Relaxed structures from a DFT study of an O vacancy near the interface of amorphous Al2O3 on monolayer MoS2

They can include metastable forms and reference structures, such as a clean host or a free molecule. Learned potentials proposed many of the starting structures, and made any amorphous part.

A reaction's end (Al60H9Mo16O93S32, charge +1), relaxed in r2SCAN+rVV10:
210
Lattice="12.6898 0 0 0 10.9897 0 0 0 19.6064" pbc="T T T"
S 3.444 1.674 1.491
S 6.606 1.676 1.481
S 9.777 1.679 1.488
S 1.838 4.42 1.517
S 5.015 4.42 1.486
S 8.186 4.423 1.479
S 11.372 4.423 1.483
S 0.268 7.169 1.471
S 3.442 7.16 1.489
S 6.6 7.166 1.491
S 9.768 7.175 1.477
S 1.875 9.904 1.51
S 5.025 9.908 1.492
S 8.185 9.916 1.483
S 11.345 9.922 1.498
S 0.241 1.694 1.555
Mo 1.856 0.764 3.049
Mo 5.027 0.756 3.044
Mo 8.188 0.761 3.041
Mo 6.604 3.505 3.044
Mo 9.778 3.519 3.04
Mo 1.85 6.258 3.047
Mo 8.188 6.251 3.039
Mo 11.366 6.26 3.027
Mo 0.253 8.993 3.035
Mo 9.768 9.003 3.043
Mo 11.352 0.763 3.062
Mo 0.255 3.527 3.084
Mo 3.436 3.504 3.055
Mo 5.021 6.244 3.053
Mo 3.452 8.984 3.056
Mo 6.61 8.997 3.052
S 0.262 1.679 4.623
S 3.448 1.665 4.596
S 6.607 1.675 4.604
S 9.766 1.691 4.598
S 1.856 4.438 4.621
S 5.023 4.412 4.614
S 8.189 4.421 4.603
S 11.348 4.456 4.596
S 0.256 7.168 4.598
S 3.437 7.158 4.616
S 6.607 7.163 4.609
S 9.78 7.168 4.59
S 1.842 9.899 4.567
S 5.028 9.917 4.611
S 8.189 9.922 4.608
S 11.363 9.916 4.596
H 2.073 10.569 6.55
H 10.472 9.202 6.748
H 8.365 6.798 6.766
H 9.3 2.098 7.141
H 3.282 2.38 7.243
O 2.306 2.655 7.294
O 11.45 3.546 7.348
O 2.396 10.871 7.416
O 8.503 6.876 7.723
O 10.71 8.967 7.657
O 12.457 0.594 7.846
O 4.77 2.019 7.757
O 9.636 1.657 7.929
O 0.88 8.839 7.854
O 1.008 5.439 8.021
O 6.632 4.555 8.052
O 3.834 4.781 8.112
Al 11.863 5.053 8.058
Al 1.481 1.294 8.168
Al 10.295 7.202 8.177
Al 11.477 2.093 8.267
Al 12.196 9.851 8.275
Al 5.238 3.588 8.407
Al 1.137 7.175 8.448
O 2.909 7.597 8.386
Al 2.12 4.056 8.454
Al 2.733 9.427 8.501
O 4.634 9.881 8.463
O 5.7 7.133 8.625
Al 5.241 0.62 8.696
Al 7.162 6.046 8.659
Al 4.087 6.37 8.806
O 6.91 1.071 9.11
O 0.581 2.728 9.093
Al 8.618 1.417 9.393
Al 5.63 8.722 9.417
O 2.466 1.112 9.632
O 11.634 4.892 9.861
O 10.177 7.277 9.91
O 11.022 1.96 10.022
O 0.328 7.338 10.006
O 12.068 9.87 10.014
O 2.592 3.788 10.149
O 9.454 0.061 10.166
O 5.247 3.353 10.201
O 2.247 9.672 10.236
O 7.678 6.186 10.348
O 6.998 9.339 10.274
O 4.945 0.542 10.508
O 3.765 6.147 10.546
Al 1.622 2.351 10.618
O 8.076 2.582 10.644
Al 11.314 0.295 10.836
Al 11.752 3.391 10.763
Al 11.604 6.462 10.799
Al 6.256 1.928 10.877
O 4.743 8.558 10.927
Al 3.208 0.184 10.976
Al 0.677 8.883 10.954
Al 4.005 4.421 11.117
Al 8.332 10.125 11.12
O 0.313 0.839 11.373
Al 8.99 7.187 11.358
Al 3.52 7.54 11.671
O 0.504 3.216 11.825
Al 6.884 5.625 11.819
Al 5.711 9.949 11.794
O 9.26 8.864 11.899
O 7.133 0.177 12.024
O 2.676 1.685 12.13
Al 8.861 3.142 12.093
O 10.557 3.616 12.073
O 10.311 6.293 12.131
O 1.852 7.938 12.143
O 12.636 5.709 12.248
O 5.362 4.952 12.286
O 12.141 8.42 12.318
O 3.985 10.368 12.439
O 10.726 10.852 12.508
O 5.934 2.283 12.641
O 2.916 4.371 12.643
O 7.747 4.334 12.722
O 7.787 6.819 12.768
Al 0.824 1.524 12.912
Al 1.049 4.421 13.093
Al 10.981 5.007 13.146
Al 10.663 9.137 13.103
O 8.877 1.817 13.222
Al 0.555 7.165 13.15
O 6.264 9.023 13.235
O 4.085 7.116 13.348
Al 3.26 2.704 13.627
Al 10.373 1.063 13.722
Al 7.138 1.253 13.652
Al 6.131 3.825 13.713
O 1.481 0.03 13.804
Al 3.218 10.816 13.899
Al 3.442 5.583 14.039
O 12.057 1.559 14.069
O 1.522 2.855 14.128
O 1.621 5.874 14.142
Al 8.134 5.768 14.154
Al 4.972 8.38 14.215
O 12.227 4.361 14.312
O 9.677 4.871 14.353
O 4.378 3.889 14.502
O 9.517 8.64 14.515
O 3.796 1.296 14.677
O 12.171 7.148 14.66
O 6.925 2.628 14.847
O 6.583 5.269 14.836
Al 7.54 9.147 14.798
O 7.003 10.912 14.836
O 11.764 9.737 14.853
O 3.704 9.48 14.956
Al 0.306 10.945 15.096
O 9.836 0.432 15.226
Al 12.636 2.836 15.384
O 6.082 8.248 15.551
Al 0.103 5.649 15.683
O 3.69 5.871 15.838
O 8.475 6.599 15.779
Al 10.138 7.15 15.815
Al 12.593 8.368 15.985
Al 9.955 4.366 16.067
Al 10.074 9.811 16.057
O 10.846 2.832 16.221
O 1.178 9.636 16.217
O 0.539 1.293 16.252
Al 4.463 4.335 16.281
Al 4.129 1.437 16.435
O 11.054 5.699 16.423
O 0.722 4.118 16.483
Al 2.919 9.524 16.533
O 8.299 9.633 16.469
Al 7.072 2.761 16.615
Al 7.126 5.52 16.638
O 1.02 7.005 16.632
Al 7.115 0.028 16.683
Al 9.901 1.409 16.691
O 3.395 3.01 16.838
O 8.383 4.146 16.809
O 10.965 8.372 16.781
O 5.784 1.323 16.911
O 5.952 4.091 17.08
Al 2.69 6.617 17.14
O 3.046 0.201 17.218
O 8.215 1.449 17.162
Al 5.616 8.086 17.241
O 3.68 8.148 17.356
O 10.63 0.012 17.488
Al 2.007 3.819 17.634
Al 1.39 0.781 17.684
O 6.349 6.649 17.73
O 5.998 9.798 17.733
H 11.404 10.88 18.072
O 2.668 5.283 18.227
H 5.478 10.242 18.413
O 1.537 2.356 18.563
O 0.362 10.835 18.706
H 0.523 9.919 18.938
H 0.976 2.371 19.361

A reaction's end (Al60H9Mo16O93S32, charge +1), relaxed in r2SCAN+rVV10:
210
Lattice="12.6898 0 0 0 10.9897 0 0 0 19.6064" pbc="T T T"
S 3.494 1.739 1.521
S 6.654 1.738 1.51
S 9.827 1.738 1.512
S 1.89 4.482 1.54
S 5.067 4.484 1.514
S 8.237 4.487 1.504
S 11.423 4.489 1.506
S 0.318 7.236 1.502
S 3.493 7.224 1.517
S 6.652 7.231 1.519
S 9.82 7.241 1.506
S 1.922 9.971 1.544
S 5.076 9.975 1.522
S 8.238 9.976 1.513
S 11.392 9.978 1.526
S 0.292 1.749 1.58
Mo 1.908 0.829 3.081
Mo 5.075 0.821 3.076
Mo 8.237 0.82 3.066
Mo 11.404 0.814 3.085
Mo 0.305 3.588 3.104
Mo 3.488 3.568 3.083
Mo 6.657 3.569 3.071
Mo 9.829 3.583 3.062
Mo 1.9 6.321 3.073
Mo 5.072 6.308 3.08
Mo 8.242 6.314 3.065
Mo 11.415 6.326 3.054
Mo 3.503 9.048 3.083
Mo 0.297 9.06 3.069
Mo 6.662 9.062 3.08
Mo 9.822 9.066 3.079
S 0.308 1.74 4.646
S 3.495 1.733 4.63
S 6.66 1.739 4.633
S 9.821 1.751 4.612
S 1.904 4.5 4.645
S 5.077 4.477 4.639
S 8.244 4.485 4.629
S 11.4 4.522 4.617
S 0.305 7.233 4.628
S 3.488 7.221 4.642
S 6.662 7.227 4.635
S 9.83 7.231 4.621
S 1.893 9.963 4.601
S 5.079 9.98 4.64
S 8.242 9.984 4.639
S 11.41 9.976 4.639
H 1.998 10.71 6.606
H 8.318 7.069 6.813
H 8.915 1.576 6.923
H 3.15 2.37 7.305
O 11.441 3.496 7.33
O 2.189 2.685 7.379
O 2.295 10.977 7.492
O 10.752 8.904 7.655
O 12.336 0.618 7.841
O 9.394 1.522 7.755
O 4.707 2.066 7.775
O 8.5 6.936 7.755
Al 11.828 5.054 7.947
O 0.888 8.888 7.884
Al 11.148 1.974 8.035
O 6.625 4.591 8.019
O 3.846 4.847 8.047
O 0.969 5.443 8.024
Al 10.312 7.32 8.169
Al 12.084 9.81 8.231
Al 1.301 1.355 8.28
Al 5.238 3.629 8.385
Al 2.171 4.156 8.411
Al 1.1 7.2 8.41
O 2.879 7.617 8.394
O 4.574 9.923 8.44
Al 2.647 9.468 8.487
Al 7.158 6.083 8.628
O 5.69 7.173 8.605
Al 5.208 0.654 8.677
Al 4.085 6.416 8.795
O 6.877 1.091 9.109
O 0.511 2.77 9.301
Al 8.621 1.4 9.395
Al 5.568 8.76 9.386
O 2.353 1.149 9.705
O 10.699 1.923 9.774
H 10.527 4.769 9.907
O 11.498 4.772 9.89
O 10.187 7.163 9.931
O 0.327 7.305 9.989
O 12.097 9.917 10.033
O 2.685 3.906 10.091
O 5.28 3.419 10.192
O 9.354 10.952 10.161
O 7.662 6.144 10.333
O 6.924 9.336 10.277
O 2.21 9.7 10.252
O 4.893 0.601 10.48
O 3.802 6.184 10.547
Al 1.778 2.541 10.639
O 8.056 2.553 10.649
Al 11.885 2.929 10.71
Al 11.091 0.207 10.783
Al 6.238 1.943 10.849
Al 11.624 6.554 10.913
O 4.673 8.601 10.896
Al 0.656 8.857 10.911
Al 3.189 0.196 10.962
Al 4.065 4.478 11.131
Al 8.262 10.047 11.15
Al 8.976 7.1 11.348
O 12.481 1.18 11.394
Al 3.488 7.566 11.664
O 0.611 3.289 11.836
Al 6.889 5.572 11.809
Al 5.675 9.928 11.792
O 9.217 8.776 11.88
O 7.095 0.136 12.037
O 10.617 3.448 12.004
O 2.618 1.684 12.112
Al 8.882 3.078 12.088
O 10.273 6.156 12.128
O 1.813 7.963 12.147
O 12.647 5.697 12.245
O 12.045 8.279 12.227
O 5.365 4.957 12.331
O 3.969 10.392 12.425
O 10.625 10.755 12.51
O 5.903 2.261 12.626
O 2.943 4.35 12.636
O 7.75 4.273 12.695
O 7.788 6.754 12.767
Al 0.734 1.593 12.869
Al 1.072 4.435 13.118
Al 10.99 4.856 13.089
Al 10.616 9.062 13.099
O 8.854 1.758 13.215
Al 0.556 7.136 13.159
O 6.244 8.977 13.209
O 4.06 7.116 13.326
Al 7.112 1.207 13.637
Al 3.24 2.681 13.638
O 1.403 0.021 13.663
Al 10.35 1.002 13.711
Al 6.122 3.779 13.719
Al 3.148 10.787 13.868
Al 3.477 5.562 14.024
O 12.022 1.535 14.084
O 1.51 2.841 14.141
Al 8.155 5.674 14.127
O 1.648 5.869 14.132
Al 4.955 8.361 14.204
O 12.238 4.336 14.307
O 9.678 4.723 14.312
O 4.37 3.848 14.514
O 9.491 8.582 14.509
O 3.736 1.253 14.666
O 12.185 7.132 14.653
O 6.909 2.572 14.838
O 6.596 5.21 14.823
Al 7.524 9.102 14.785
O 11.74 9.701 14.801
O 6.988 10.863 14.825
O 3.684 9.463 14.921
Al 0.282 10.922 15.028
O 9.82 0.399 15.23
Al 12.626 2.804 15.397
O 6.067 8.21 15.534
Al 0.083 5.624 15.691
O 8.496 6.508 15.747
O 3.71 5.856 15.817
Al 10.127 7.123 15.806
Al 9.942 4.318 16.05
Al 12.594 8.348 15.97
O 1.191 9.601 16.092
Al 10.057 9.781 16.054
O 0.546 1.244 16.222
O 10.849 2.795 16.246
Al 4.439 4.305 16.299
Al 4.111 1.394 16.419
O 11.036 5.665 16.39
O 0.706 4.093 16.49
Al 2.907 9.493 16.505
O 8.285 9.581 16.456
Al 7.057 2.71 16.607
Al 7.123 5.462 16.618
O 1.011 6.974 16.635
Al 9.892 1.372 16.7
Al 7.102 10.97 16.673
O 3.377 2.964 16.827
O 8.373 4.086 16.799
O 10.962 8.346 16.759
O 5.766 1.274 16.891
O 5.941 4.044 17.07
Al 2.69 6.589 17.114
O 3.034 0.158 17.207
O 8.199 1.398 17.159
Al 5.611 8.043 17.226
O 3.674 8.12 17.328
O 10.617 10.954 17.483
Al 2 3.782 17.63
Al 1.384 0.754 17.667
O 6.355 6.607 17.7
O 5.993 9.752 17.726
H 11.391 10.795 18.062
O 2.709 5.239 18.182
H 5.477 10.191 18.413
O 1.531 2.323 18.556
O 0.349 10.736 18.596
H 0.629 10.081 19.238
H 0.975 2.33 19.36

A reaction's end (Al60H9Mo16O93S32, charge +1), relaxed in r2SCAN+rVV10:
210
Lattice="12.6898 0 0 0 10.9897 0 0 0 19.6064" pbc="T T T"
S 3.475 1.732 1.505
S 6.637 1.732 1.497
S 9.806 1.731 1.504
S 1.869 4.474 1.528
S 5.048 4.477 1.502
S 8.218 4.478 1.493
S 11.402 4.478 1.496
S 0.298 7.226 1.486
S 3.474 7.216 1.503
S 6.632 7.224 1.508
S 9.799 7.234 1.494
S 1.905 9.961 1.524
S 5.058 9.965 1.507
S 8.219 9.97 1.502
S 11.372 9.973 1.512
S 0.27 1.744 1.568
Mo 11.395 6.316 3.04
Mo 1.888 0.82 3.063
Mo 5.057 0.813 3.06
Mo 8.217 0.813 3.057
Mo 11.384 0.808 3.075
Mo 0.286 3.58 3.095
Mo 3.468 3.561 3.069
Mo 6.637 3.561 3.06
Mo 9.809 3.573 3.054
Mo 1.881 6.313 3.06
Mo 5.053 6.3 3.068
Mo 8.221 6.306 3.054
Mo 3.483 9.04 3.068
Mo 0.278 9.052 3.05
Mo 6.643 9.055 3.068
Mo 9.803 9.06 3.068
S 0.292 1.73 4.634
S 3.477 1.722 4.611
S 6.638 1.731 4.62
S 9.798 1.743 4.61
S 1.885 4.493 4.633
S 5.055 4.468 4.628
S 8.223 4.477 4.617
S 11.38 4.512 4.606
S 0.285 7.225 4.611
S 3.467 7.214 4.629
S 6.642 7.22 4.624
S 9.811 7.223 4.607
S 1.871 9.955 4.58
S 5.058 9.974 4.626
S 8.222 9.977 4.628
S 11.394 9.969 4.622
H 2.072 10.631 6.56
H 8.298 7.007 6.783
H 9.104 1.823 7.03
H 3.241 2.368 7.26
O 2.271 2.666 7.324
O 11.412 3.46 7.319
O 2.369 10.918 7.441
H 11.211 6.25 7.606
O 10.776 8.945 7.591
O 8.491 6.919 7.73
O 12.424 0.596 7.838
O 4.744 2.033 7.763
O 9.507 1.556 7.864
O 0.924 8.842 7.86
O 6.646 4.557 8.042
O 1.025 5.435 8.022
O 3.858 4.792 8.104
Al 1.408 1.318 8.197
Al 11.286 1.966 8.152
Al 12.015 4.809 8.154
Al 10.154 7.509 8.229
Al 12.14 9.797 8.21
Al 5.257 3.588 8.406
O 2.933 7.594 8.407
O 4.612 9.886 8.448
Al 2.183 4.069 8.467
Al 1.178 7.184 8.451
Al 2.701 9.442 8.488
O 5.715 7.142 8.615
Al 5.206 0.622 8.687
Al 7.167 6.047 8.657
Al 4.115 6.374 8.814
O 6.874 1.054 9.104
O 0.565 2.828 9.156
Al 8.581 1.369 9.398
Al 5.614 8.732 9.402
O 2.41 1.128 9.649
O 10.947 1.92 9.921
O 11.604 4.856 9.865
O 10.161 7.217 9.92
O 0.292 7.307 9.963
O 12.083 9.872 9.988
O 9.424 0.018 10.169
O 5.273 3.367 10.203
O 2.642 3.805 10.155
O 2.233 9.675 10.235
O 7.67 6.168 10.348
O 6.984 9.326 10.267
O 4.908 0.553 10.496
Al 1.654 2.401 10.638
O 8.062 2.547 10.637
O 3.796 6.143 10.552
Al 11.795 3.288 10.693
Al 11.28 0.265 10.804
Al 11.595 6.426 10.805
Al 6.24 1.913 10.875
O 4.725 8.562 10.911
Al 0.651 8.864 10.918
Al 3.181 0.18 10.97
Al 4.037 4.425 11.136
Al 8.313 10.09 11.137
O 0.223 0.901 11.363
Al 8.982 7.145 11.376
Al 3.512 7.539 11.664
O 0.522 3.235 11.826
Al 6.887 5.595 11.819
Al 5.69 9.933 11.793
O 9.251 8.826 11.896
O 7.11 0.158 12.019
O 10.585 3.537 12.03
O 2.659 1.679 12.126
Al 8.871 3.107 12.074
O 10.298 6.228 12.126
O 1.833 7.914 12.108
O 12.637 5.697 12.237
O 5.366 4.943 12.311
O 12.12 8.388 12.29
O 3.971 10.362 12.432
O 10.706 10.826 12.494
O 5.917 2.264 12.641
O 2.924 4.36 12.647
O 7.752 4.298 12.703
O 7.787 6.785 12.775
Al 0.801 1.526 12.901
Al 1.053 4.418 13.096
Al 10.982 4.932 13.118
Al 0.545 7.151 13.137
Al 10.661 9.12 13.1
O 8.867 1.787 13.209
O 6.256 8.999 13.222
O 4.072 7.111 13.34
Al 7.131 1.23 13.647
Al 3.255 2.689 13.633
Al 10.368 1.04 13.71
Al 6.129 3.799 13.719
O 1.466 0.018 13.773
Al 3.203 10.799 13.894
Al 3.447 5.571 14.036
O 12.049 1.544 14.069
O 1.519 2.842 14.129
Al 8.148 5.719 14.146
O 1.622 5.867 14.136
Al 4.969 8.365 14.212
O 12.232 4.343 14.303
O 9.678 4.795 14.332
O 4.377 3.868 14.509
O 9.513 8.621 14.508
O 3.784 1.275 14.675
O 12.172 7.139 14.652
O 6.926 2.601 14.844
O 6.594 5.237 14.831
Al 7.541 9.123 14.793
O 11.759 9.722 14.834
O 7 10.886 14.829
O 3.703 9.466 14.948
Al 0.303 10.93 15.081
O 9.831 0.415 15.218
Al 12.637 2.818 15.384
O 6.083 8.225 15.543
Al 0.104 5.635 15.673
O 3.697 5.86 15.83
O 8.495 6.557 15.76
Al 10.147 7.134 15.801
Al 12.597 8.353 15.977
Al 9.956 4.341 16.059
Al 10.072 9.794 16.051
O 0.544 1.273 16.244
O 10.851 2.812 16.226
O 1.183 9.617 16.185
Al 4.458 4.319 16.287
Al 4.127 1.417 16.432
O 11.055 5.678 16.402
O 0.722 4.104 16.477
Al 2.918 9.508 16.527
O 8.298 9.609 16.462
Al 7.071 2.736 16.613
Al 7.132 5.492 16.631
O 1.02 6.988 16.626
Al 7.114 0.004 16.678
Al 9.902 1.389 16.688
O 3.392 2.989 16.835
O 8.385 4.118 16.805
O 10.968 8.356 16.77
O 5.783 1.299 16.904
O 5.952 4.068 17.075
Al 2.691 6.603 17.131
O 3.044 0.181 17.216
O 8.214 1.423 17.157
Al 5.619 8.064 17.234
O 3.682 8.131 17.347
O 10.633 10.978 17.476
Al 2.006 3.803 17.63
Al 1.39 0.77 17.681
O 6.359 6.628 17.716
O 6 9.775 17.728
H 11.407 10.846 18.06
O 2.683 5.263 18.211
H 5.489 10.214 18.418
O 1.537 2.344 18.56
O 0.352 10.814 18.679
H 0.558 9.948 19.032
H 0.981 2.356 19.363

A reaction's end (Al60H9Mo16O93S32, charge +1), relaxed in r2SCAN+rVV10:
210
Lattice="12.6898 0 0 0 10.9897 0 0 0 19.6064" pbc="T T T"
S 3.466 1.823 1.52
S 6.633 1.822 1.521
S 9.796 1.823 1.536
S 1.86 4.569 1.537
S 5.046 4.57 1.523
S 8.214 4.57 1.525
S 11.387 4.573 1.527
S 0.281 7.317 1.518
S 3.467 7.307 1.527
S 6.628 7.316 1.538
S 9.792 7.322 1.529
S 1.891 10.051 1.547
S 5.052 10.056 1.534
S 8.212 10.059 1.533
S 11.359 10.063 1.544
S 0.257 1.834 1.589
Mo 1.879 0.912 3.081
Mo 5.049 0.906 3.08
Mo 8.208 0.903 3.086
Mo 11.374 0.9 3.103
Mo 0.276 3.672 3.111
Mo 3.461 3.653 3.081
Mo 6.629 3.651 3.084
Mo 9.801 3.664 3.089
Mo 1.871 6.405 3.082
Mo 5.045 6.391 3.093
Mo 8.214 6.396 3.087
Mo 11.385 6.405 3.079
Mo 0.268 9.143 3.08
Mo 3.473 9.133 3.09
Mo 6.635 9.146 3.098
Mo 9.794 9.148 3.1
S 3.469 1.817 4.625
S 6.626 1.822 4.646
S 9.788 1.831 4.641
S 1.88 4.581 4.647
S 5.044 4.557 4.647
S 11.378 4.597 4.646
S 0.28 7.316 4.644
S 9.802 7.311 4.645
S 1.863 10.052 4.602
S 0.286 1.825 4.654
S 8.211 4.567 4.65
S 3.457 7.307 4.651
S 6.631 7.311 4.654
S 5.046 10.069 4.65
S 8.213 10.067 4.66
S 11.385 10.061 4.655
H 2.086 10.68 6.602
H 8.252 7.313 6.869
H 9.19 1.65 7.02
H 3.24 2.452 7.251
O 2.279 2.727 7.336
O 11.463 3.414 7.373
O 2.415 10.974 7.468
O 10.818 8.841 7.592
O 12.475 0.581 7.801
O 4.831 2.144 7.781
O 8.482 7.04 7.768
O 0.958 8.904 7.833
O 9.563 1.448 7.888
O 6.637 4.665 8.017
Al 11.788 4.998 7.99
O 0.983 5.464 7.973
O 3.846 4.905 8.084
Al 10.313 7.277 8.146
Al 12.138 9.799 8.114
Al 1.44 1.357 8.226
Al 11.31 1.908 8.162
Al 1.14 7.208 8.324
O 6.996 0.383 8.367
Al 5.242 3.727 8.374
Al 2.155 4.176 8.413
O 2.892 7.639 8.429
Al 5.299 0.618 8.506
Al 2.701 9.486 8.533
O 4.563 9.911 8.527
Al 7.18 6.146 8.642
O 5.717 7.237 8.665
Al 4.113 6.473 8.835
Al 8.388 0.946 9.167
O 0.609 2.744 9.227
Al 5.665 8.834 9.461
O 2.511 1.215 9.654
O 11.637 4.751 9.805
O 0.162 7.318 9.84
H 12.337 8.177 9.818
O 10.216 7.11 9.925
O 12.085 9.764 9.918
O 11.097 1.708 9.961
O 2.637 3.968 10.119
O 5.266 3.596 10.215
O 9.388 10.854 10.15
O 5.071 0.803 10.326
O 7.681 6.149 10.339
O 2.323 9.821 10.289
O 7.818 2.155 10.451
O 7.01 9.294 10.469
Al 1.823 2.521 10.609
Al 11.843 3.189 10.569
O 3.758 6.256 10.577
Al 11.173 0.084 10.788
Al 11.633 6.247 10.77
Al 3.402 0.284 10.914
Al 6.037 2.159 10.974
O 4.754 8.605 10.972
Al 4.003 4.576 11.162
Al 0.746 9.517 11.278
Al 8.398 10.012 11.319
Al 9.065 7.018 11.352
O 0.244 0.287 11.608
Al 3.475 7.65 11.677
Al 8.758 2.861 11.83
O 0.484 2.997 11.792
Al 6.892 5.501 11.779
O 10.476 3.386 11.875
O 0.234 5.739 12.024
O 9.307 8.666 11.964
Al 5.843 9.738 11.971
O 2.691 1.677 12.1
O 10.419 6.099 12.15
O 1.849 8.167 12.176
O 12.15 8.513 12.314
O 7.185 10.948 12.292
O 7.636 4.051 12.417
O 5.326 4.998 12.391
O 4.187 10.507 12.411
O 10.505 10.759 12.483
O 2.898 4.315 12.615
O 5.776 2.217 12.721
O 7.873 6.614 12.752
Al 0.834 1.415 12.868
Al 1.017 4.385 13.011
Al 0.553 7.206 13.022
Al 10.72 4.67 13.102
O 8.807 1.755 13.178
Al 10.664 9.063 13.173
O 3.991 7.109 13.32
O 6.281 8.775 13.398
Al 10.307 1.008 13.694
Al 7.091 1.168 13.717
Al 3.247 2.679 13.665
Al 6.077 3.783 13.764
O 1.565 10.978 13.827
Al 3.315 10.771 13.875
O 12.023 1.471 14.007
Al 3.444 5.531 14.009
O 1.479 2.798 14.087
O 12.14 4.3 14.134
O 1.604 5.743 14.17
Al 8.111 5.79 14.25
O 9.474 4.65 14.329
Al 4.937 8.177 14.361
O 4.295 3.896 14.574
O 12.277 7.178 14.578
O 9.51 8.546 14.591
O 3.818 1.259 14.678
O 6.589 5.213 14.828
O 11.723 9.733 14.84
O 6.889 2.574 14.869
Al 7.459 9.107 14.914
O 6.891 10.85 14.947
O 3.723 9.421 14.953
Al 0.326 10.888 15.07
O 9.762 0.398 15.208
Al 12.59 2.776 15.296
Al 0.117 5.636 15.522
O 3.81 6.034 15.73
O 6.049 8.189 15.705
O 8.439 6.542 15.86
Al 10.069 7.166 15.883
Al 12.603 8.316 15.96
Al 9.872 4.322 16.059
Al 10.075 9.798 16.071
O 0.51 1.257 16.215
O 10.796 2.801 16.167
O 11.011 5.675 16.244
O 1.174 9.58 16.169
Al 4.12 1.394 16.432
O 0.634 4.089 16.385
Al 4.266 4.406 16.461
Al 2.906 9.511 16.523
O 8.297 9.6 16.523
Al 6.997 2.719 16.645
O 1.007 6.935 16.628
Al 9.856 1.383 16.672
Al 7.04 5.452 16.694
O 3.296 2.9 16.785
O 10.991 8.347 16.792
Al 7.085 10.979 16.776
O 8.317 4.106 16.863
O 5.752 1.289 16.987
Al 2.707 6.635 17.012
O 5.848 4.057 17.06
O 3.013 0.17 17.211
O 8.183 1.423 17.185
Al 5.58 8.046 17.382
O 3.642 8.149 17.401
O 10.621 0 17.46
Al 1.914 3.73 17.515
Al 1.36 0.77 17.662
O 6.292 6.576 17.817
O 2.909 5.118 17.859
O 6.003 9.755 17.858
H 11.4 10.858 18.043
O 1.444 2.357 18.538
H 5.523 10.194 18.571
O 0.314 10.81 18.642
H 0.545 10.008 19.112
H 0.893 2.362 19.348
